Relaxed structures: P-4m2 Ga2AsP(100) [zincblende (110)] on Pnma SrSnO3(001)

2 cells of Ga2AsP(100) on 1 of SrSnO3(001), with [001] along [100]; the film is strained by +3.3% and +2.8% in the plane and −1.3% along its normal. The learned potential PET-MAD placed the film on the substrate, for up to three pairs of terminations. DFT then relaxed up to 6 Å on each side of the interface, with the rest of the substrate held and the rest of the film rigid, and the same atoms of each slab alone.

The interface (12 As, 24 Ga, 42 O, 12 P, 14 Sn and 14 Sr atoms), relaxed in r2SCAN+rVV10:
118
Lattice="5.7189 0 0 0 8.081 0 0 0 56" pbc="T T F"
O 1.72 4.113 6.788
O 1.72 8.008 6.789
O 5.391 2.02 7.366
Sr 2.829 2.022 7.505
Sr 2.865 6.062 7.708
Sn 0.104 0.051 7.873
Sn 0.104 3.989 7.872
O 5.427 6.061 7.964
O 4.044 0.218 8.926
O 4.045 3.822 8.927
O 1.123 0.256 9.595
O 1.123 3.783 9.594
O 2.738 6.06 10.24
Sn 2.858 -0.001 10.635
Sn 2.857 4.04 10.634
Sr 5.521 2.021 10.688
Sr 0.133 6.061 10.685
O 2.976 2.02 11.022
O 4.475 4.323 11.893
O 4.475 7.799 11.893
O 1.615 4.323 12.267
O 1.615 7.799 12.267
O 0.071 2.02 13.129
Sn 0 0 13.509
Sr 2.712 2.02 13.539
Sn 0 4.04 13.509
Sr 3.007 6.061 13.48
O 5.648 6.061 13.89
O 4.103 0.282 14.752
O 4.103 3.758 14.752
O 1.244 0.282 15.127
O 1.244 3.758 15.127
O 2.789 6.061 15.988
Sr 5.571 2.02 16.34
Sn 2.859 0 16.369
Sn 2.859 4.04 16.369
Sr 0.148 6.061 16.398
O 2.93 2.02 16.749
O 4.475 4.323 17.611
O 4.475 7.799 17.611
O 1.615 4.323 17.986
O 1.615 7.799 17.986
O 0.071 2.02 18.847
Sn 0 0 19.228
Sn 0 4.04 19.228
Sr 3.007 6.061 19.199
Sr 2.712 2.02 19.257
O 5.648 6.061 19.608
O 4.103 0.282 20.47
O 4.103 3.758 20.47
O 1.273 0.21 20.872
O 1.273 3.831 20.872
O 2.842 6.061 21.787
Sr 5.581 2.021 21.944
Sn 2.905 0.007 22.138
Sn 2.905 4.035 22.138
Sr 0.126 6.061 22.061
O 2.87 2.021 22.462
O 4.696 4.091 23.109
O 4.696 8.032 23.109
O 1.983 4.266 24.011
O 1.983 7.857 24.011
O 0.312 2.021 24.484
O 5.628 6.061 24.712
Sn 0.113 4.044 24.754
Sn 0.113 8.079 24.754
Sr 3.009 2.022 25.093
Sr 3.154 6.062 25.437
O 4.422 0.126 26.165
O 4.422 3.918 26.166
P 1.054 2.025 27.685
P 0.965 6.066 27.699
Ga 5.389 0.055 27.856
Ga 5.389 3.994 27.856
Ga 2.312 6.066 29.641
As 3.766 0.004 29.66
Ga 2.339 2.025 29.659
As 3.766 4.047 29.66
Ga 5.302 0.003 31.583
P 0.932 2.026 31.592
Ga 5.302 4.049 31.583
P 0.937 6.066 31.595
As 3.794 0.003 33.518
Ga 2.346 2.019 33.517
As 3.794 4.044 33.518
Ga 2.346 6.06 33.517
Ga 5.296 0.026 35.449
P 0.934 2.04 35.447
Ga 5.296 4.067 35.449
P 0.934 6.081 35.447
As 3.794 0.003 37.379
Ga 2.346 2.019 37.379
As 3.794 4.044 37.379
Ga 2.346 6.06 37.379
Ga 5.296 0.026 39.31
P 0.934 2.04 39.309
Ga 5.296 4.067 39.31
P 0.934 6.081 39.309
As 3.794 0.003 41.241
Ga 2.346 2.019 41.24
As 3.794 4.044 41.241
Ga 2.346 6.06 41.24
Ga 5.296 0.026 43.172
P 0.934 2.04 43.17
Ga 5.296 4.067 43.172
P 0.934 6.081 43.17
As 3.824 0.023 45.125
Ga 2.363 2.044 45.08
As 3.824 4.064 45.125
Ga 2.363 6.084 45.08
P 0.928 2.046 47.013
P 0.928 6.086 47.013
Ga 5.295 0.026 47.13
Ga 5.295 4.066 47.13
Ga 2.761 2.046 48.486
Ga 2.761 6.087 48.486
As 3.934 0.025 49.193
As 3.934 4.066 49.193

The strained slab of P-4m2 Ga2AsP(100) [zincblende (110)] alone (12 As, 24 Ga and 12 P atoms), relaxed in r2SCAN+rVV10:
48
Lattice="5.7189 0 0 0 8.081 0 0 0 35.84" pbc="T T F"
P 1.091 2.027 7.132
P 1.091 6.067 7.132
Ga 5.698 0.007 7.663
Ga 5.698 4.047 7.662
Ga 2.358 2.026 9.137
Ga 2.358 6.067 9.137
As 3.795 0.006 9.153
As 3.794 4.047 9.153
Ga 5.332 0.006 11.106
P 0.974 2.026 11.105
Ga 5.332 4.047 11.105
P 0.974 6.066 11.105
As 3.82 0.002 13.034
Ga 2.373 2.018 13.034
As 3.82 4.043 13.034
Ga 2.373 6.058 13.034
Ga 5.322 0.025 14.965
P 0.96 2.039 14.964
Ga 5.322 4.065 14.965
P 0.96 6.08 14.964
As 3.82 0.002 16.896
Ga 2.373 2.018 16.895
As 3.82 4.043 16.896
Ga 2.373 6.058 16.895
Ga 5.322 0.025 18.827
P 0.96 2.039 18.826
Ga 5.322 4.065 18.827
P 0.96 6.08 18.826
As 3.82 0.002 20.758
Ga 2.373 2.018 20.757
As 3.82 4.043 20.758
Ga 2.373 6.058 20.757
Ga 5.322 0.025 22.689
P 0.96 2.039 22.687
Ga 5.322 4.065 22.689
P 0.96 6.08 22.687
As 3.85 0.022 24.642
Ga 2.39 2.042 24.597
As 3.85 4.062 24.642
Ga 2.39 6.083 24.597
P 0.955 2.044 26.53
P 0.955 6.085 26.53
Ga 5.322 0.024 26.647
Ga 5.322 4.065 26.647
Ga 2.788 2.045 28.002
Ga 2.788 6.085 28.002
As 3.961 0.024 28.71
As 3.961 4.064 28.71

The interface (12 As, 24 Ga, 42 O, 12 P, 14 Sn and 14 Sr atoms), relaxed in r2SCAN+rVV10:
118
Lattice="5.7189 0 0 0 8.081 0 0 0 56" pbc="T T F"
O 3.877 4.15 6.823
O 1.741 7.946 6.925
O 0.167 2.074 7.588
Sr 2.769 2.086 7.721
Sr 2.857 6.077 7.916
Sn 5.439 4.011 8.013
Sn 0.165 0.056 8.052
O 5.6 6.061 8.259
O 4.072 0.272 9.033
O 1.373 3.887 9.323
O 4.222 3.526 9.498
O 1.148 0.187 9.795
O 2.856 6.059 10.443
Sn 2.881 0.006 10.827
Sn 2.849 4.03 10.841
Sr 5.653 2.052 10.86
Sr 0.142 6.07 10.868
O 2.812 2.007 11.252
O 4.475 4.323 12.087
O 4.475 7.799 12.087
O 1.615 4.323 12.462
O 1.615 7.799 12.462
O 0.071 2.02 13.323
Sn 0 0 13.704
Sr 2.712 2.02 13.733
Sn 0 4.04 13.704
Sr 3.007 6.061 13.675
O 5.648 6.061 14.084
O 4.103 0.282 14.946
O 4.103 3.758 14.946
O 1.244 0.282 15.321
O 1.244 3.758 15.321
O 2.789 6.061 16.182
Sr 5.571 2.02 16.534
Sn 2.859 0 16.563
Sn 2.859 4.04 16.563
Sr 0.148 6.061 16.592
O 2.93 2.02 16.943
O 4.475 4.323 17.805
O 4.475 7.799 17.805
O 1.615 4.323 18.18
O 1.615 7.799 18.18
O 0.071 2.02 19.041
Sn 0 0 19.422
Sn 0 4.04 19.422
Sr 3.007 6.061 19.393
Sr 2.712 2.02 19.451
O 5.648 6.061 19.802
O 4.103 0.282 20.664
O 4.103 3.758 20.664
O 1.253 0.275 21.006
O 1.236 3.761 21.032
O 2.718 6.045 21.869
Sr 5.561 1.996 22.129
Sn 2.847 4.051 22.296
Sr 0.113 6.066 22.307
Sn 2.86 8.064 22.271
O 2.907 2.03 22.593
O 4.391 7.669 23.59
O 4.325 4.541 23.699
O 1.564 7.865 23.824
O 1.542 4.25 23.891
O 5.177 2.084 24.495
Sr 2.765 1.984 25.105
Sn 5.691 3.917 25.149
Sr 2.834 6.1 25.149
Sn 5.692 0.137 25.157
O 0.265 5.789 25.899
O 3.316 0.049 26.519
O 1.025 2.876 26.531
P 4.049 4.057 27.658
P 4.258 0.081 27.83
Ga 5.441 5.999 27.75
Ga 5.602 2.239 27.879
Ga 2.751 4.044 29.649
As 1.351 6.076 29.583
Ga 2.794 0.017 29.69
As 1.361 2.023 29.75
P 4.201 0.001 31.607
Ga 5.518 2.037 31.616
P 4.189 4.065 31.569
Ga 5.564 6.069 31.554
Ga 2.781 0.018 33.514
As 1.333 2.034 33.515
Ga 2.781 4.059 33.514
As 1.333 6.075 33.515
Ga 5.55 2.011 35.446
P 4.193 4.038 35.444
Ga 5.55 6.052 35.446
P 4.193 8.078 35.444
Ga 2.781 0.018 37.376
As 1.333 2.034 37.376
Ga 2.781 4.059 37.376
As 1.333 6.075 37.376
Ga 5.55 2.011 39.307
P 4.193 4.038 39.306
Ga 5.55 6.052 39.307
P 4.193 8.078 39.306
Ga 2.781 0.018 41.237
As 1.333 2.034 41.238
Ga 2.781 4.059 41.237
As 1.333 6.075 41.238
Ga 5.55 2.011 43.169
P 4.193 4.038 43.167
Ga 5.55 6.052 43.169
P 4.193 8.078 43.167
As 1.303 2.014 45.122
Ga 2.764 4.034 45.077
As 1.303 6.055 45.122
Ga 2.764 8.075 45.077
P 4.199 4.032 47.01
P 4.199 8.073 47.01
Ga 5.551 2.012 47.127
Ga 5.551 6.052 47.127
Ga 2.365 4.032 48.483
Ga 2.365 8.072 48.483
As 1.193 2.012 49.19
As 1.193 6.053 49.19

The interface (12 As, 24 Ga, 42 O, 12 P, 14 Sn and 14 Sr atoms), relaxed in r2SCAN+rVV10:
118
Lattice="5.7189 0 0 0 8.081 0 0 0 56" pbc="T T F"
O 1.72 4.113 6.861
O 1.72 8.008 6.862
O 5.391 2.02 7.439
Sr 2.829 2.022 7.579
Sr 2.865 6.062 7.781
Sn 0.104 0.051 7.947
Sn 0.104 3.989 7.946
O 5.427 6.061 8.038
O 4.044 0.218 9
O 4.045 3.822 9.001
O 1.123 0.256 9.668
O 1.123 3.783 9.667
O 2.738 6.06 10.313
Sn 2.858 -0.001 10.708
Sn 2.857 4.04 10.708
Sr 5.521 2.021 10.761
Sr 0.133 6.061 10.758
O 2.976 2.02 11.095
O 4.475 4.323 11.966
O 4.475 7.799 11.966
O 1.615 4.323 12.341
O 1.615 7.799 12.341
O 0.071 2.02 13.203
Sn 0 0 13.583
Sr 2.712 2.02 13.612
Sn 0 4.04 13.583
Sr 3.007 6.061 13.554
O 5.648 6.061 13.963
O 4.103 0.282 14.825
O 4.103 3.758 14.825
O 1.244 0.282 15.2
O 1.244 3.758 15.2
O 2.789 6.061 16.062
Sn 2.859 0 16.442
Sr 5.571 2.02 16.413
Sn 2.859 4.04 16.442
Sr 0.148 6.061 16.471
O 2.93 2.02 16.822
O 4.475 4.323 17.684
O 4.475 7.799 17.684
O 1.615 4.323 18.059
O 1.615 7.799 18.059
O 0.071 2.02 18.921
Sn 0 0 19.301
Sr 2.712 2.02 19.33
Sn 0 4.04 19.301
Sr 3.007 6.061 19.272
O 5.648 6.061 19.681
O 4.103 0.282 20.543
O 4.103 3.758 20.543
O 1.263 0.215 20.944
O 1.264 3.826 20.944
O 2.824 6.061 21.871
Sr 5.573 2.021 22.035
Sr 0.12 6.062 22.146
Sn 2.898 0.009 22.199
Sn 2.898 4.032 22.199
O 2.879 2.02 22.506
O 4.661 4.118 23.221
O 4.661 8.008 23.222
O 1.957 4.217 24.056
O 1.956 7.902 24.057
O 0.179 2.022 24.552
O 5.671 6.062 24.77
Sn 0.114 0.001 24.864
Sn 0.114 4.043 24.863
Sr 3.08 2.017 25.104
Sr 3.172 6.057 25.344
O 4.392 0.081 26.262
O 4.393 3.94 26.26
As 1.103 1.982 27.678
As 1.042 6.023 27.705
Ga 5.353 0.001 27.954
Ga 5.353 3.972 27.953
Ga 2.496 1.981 29.68
P 3.83 4 29.745
Ga 2.478 6.021 29.677
P 3.83 8.043 29.745
As 0.996 1.981 31.632
As 0.997 6.022 31.639
Ga 5.271 4.001 31.654
Ga 5.27 8.041 31.654
Ga 2.499 1.989 33.576
P 3.856 4.003 33.575
Ga 2.499 6.03 33.576
P 3.856 8.044 33.575
As 0.997 1.966 35.507
Ga 5.268 3.982 35.506
As 0.997 6.007 35.507
Ga 5.268 8.023 35.506
Ga 2.499 1.989 37.438
P 3.856 4.003 37.436
Ga 2.499 6.03 37.438
P 3.856 8.044 37.436
As 0.997 1.966 39.368
Ga 5.268 3.982 39.368
As 0.997 6.007 39.368
Ga 5.268 8.023 39.368
Ga 2.499 1.989 41.299
P 3.856 4.003 41.298
Ga 2.499 6.03 41.299
P 3.856 8.044 41.298
As 0.997 1.966 43.23
Ga 5.268 3.982 43.229
As 0.997 6.007 43.23
Ga 5.268 8.023 43.229
Ga 2.507 1.974 45.156
P 3.873 3.994 45.157
Ga 2.507 6.015 45.156
P 3.873 8.035 45.157
As 0.977 1.975 47.106
Ga 5.263 3.997 47.127
As 0.977 6.016 47.106
Ga 5.263 8.037 47.127
Ga 2.869 1.975 48.61
Ga 2.869 6.015 48.61
P 3.992 3.996 49.133
P 3.992 8.037 49.133

The strained slab of P-4m2 Ga2AsP(100) [zincblende (110)] alone (12 As, 24 Ga and 12 P atoms), relaxed in r2SCAN+rVV10:
48
Lattice="5.7189 0 0 0 8.081 0 0 0 35.84" pbc="T T F"
As 1.153 1.981 7.13
As 1.152 6.022 7.13
Ga 5.699 4.001 7.837
Ga 5.699 8.043 7.837
Ga 2.514 1.982 9.194
Ga 2.514 6.021 9.194
P 3.866 4.001 9.31
P 3.865 8.042 9.31
As 1.043 1.978 11.199
Ga 5.301 3.998 11.243
As 1.043 6.019 11.199
Ga 5.301 8.039 11.243
Ga 2.514 1.981 13.153
P 3.871 3.995 13.152
Ga 2.514 6.022 13.153
P 3.871 8.036 13.152
As 1.012 1.958 15.084
Ga 5.283 3.974 15.083
As 1.012 5.999 15.084
Ga 5.283 8.015 15.083
Ga 2.514 1.981 17.015
P 3.871 3.995 17.014
Ga 2.514 6.022 17.015
P 3.871 8.036 17.014
As 1.012 1.958 18.945
Ga 5.283 3.974 18.945
As 1.012 5.999 18.945
Ga 5.283 8.015 18.945
Ga 2.514 1.981 20.877
P 3.871 3.995 20.875
Ga 2.514 6.022 20.877
P 3.871 8.036 20.875
As 1.012 1.958 22.807
Ga 5.283 3.974 22.806
As 1.012 5.999 22.807
Ga 5.283 8.015 22.806
Ga 2.523 1.966 24.733
P 3.889 3.986 24.734
Ga 2.523 6.007 24.733
P 3.889 8.027 24.734
As 0.993 1.968 26.683
Ga 5.279 3.989 26.705
As 0.993 6.008 26.683
Ga 5.279 8.029 26.705
Ga 2.885 1.967 28.187
Ga 2.885 6.007 28.187
P 4.008 3.988 28.71
P 4.008 8.029 28.71
